Relaxed structures from a DFT study of the aqueous oxidation of the Si-Si bond of SiH3-SiH3 (a cluster model of silicon) by H2SO5; 3 further explicit waters, its parts already together, one-step oxidation

They can include metastable forms and fragments. Learned potentials proposed many of the starting structures.

The reactants' complex (14 H, 8 O, 1 S and 2 Si atoms, singlet), relaxed in B3LYP-D4 in a continuum of water:
25
pbc="F F F"
Si 2.937 0.309 -0.899
Si 3.201 1.877 0.829
O -2.56 -0.953 2.066
O -2.171 0.261 1.398
S -0.55 0.566 1.618
O 0.143 -0.621 1.114
O -0.44 1.73 0.756
O -0.35 0.796 3.027
O -1.181 1.007 -1.946
O -0.763 -1.4 -1.235
O -2.951 -2.39 -0.237
H 4.001 0.522 -1.918
H 3.068 -1.077 -0.379
H 1.623 0.451 -1.57
H 2.7 3.211 0.403
H 4.646 2.009 1.161
H 2.481 1.465 2.059
H -2.718 -1.551 1.287
H -3.785 -2.14 -0.671
H -2.972 -3.36 -0.174
H -0.542 1.31 -2.612
H -0.296 -1.201 -0.366
H -0.959 -0.461 -1.635
H -0.917 1.456 -1.115
H -1.646 -1.817 -0.96

The products' complex (14 H, 8 O, 1 S and 2 Si atoms, singlet), relaxed in B3LYP-D4 in a continuum of water:
25
pbc="F F F"
Si -1.252 1.202 2.816
Si 0.162 -1.413 1.995
O -0.141 0.23 2.033
O -0.939 1.504 -1.523
S -1.95 0.427 -1.409
O -1.14 -0.875 -0.978
O -2.573 0.153 -2.694
O -2.875 0.627 -0.311
O 2.728 0.049 -1.118
O 0.914 -1.405 -2.581
O 1.096 1.566 0.028
H -0.749 1.5 4.178
H -1.369 2.448 2.031
H -2.548 0.493 2.905
H 1.096 -1.664 0.882
H 0.788 -1.803 3.282
H -1.109 -2.15 1.825
H 0.781 1.097 0.847
H -0.394 -1.079 -1.621
H 2.162 -0.503 -1.713
H 3.338 0.528 -1.7
H 0.796 -1.106 -3.498
H 1.084 -2.36 -2.645
H 0.28 1.583 -0.592
H 1.814 0.95 -0.439
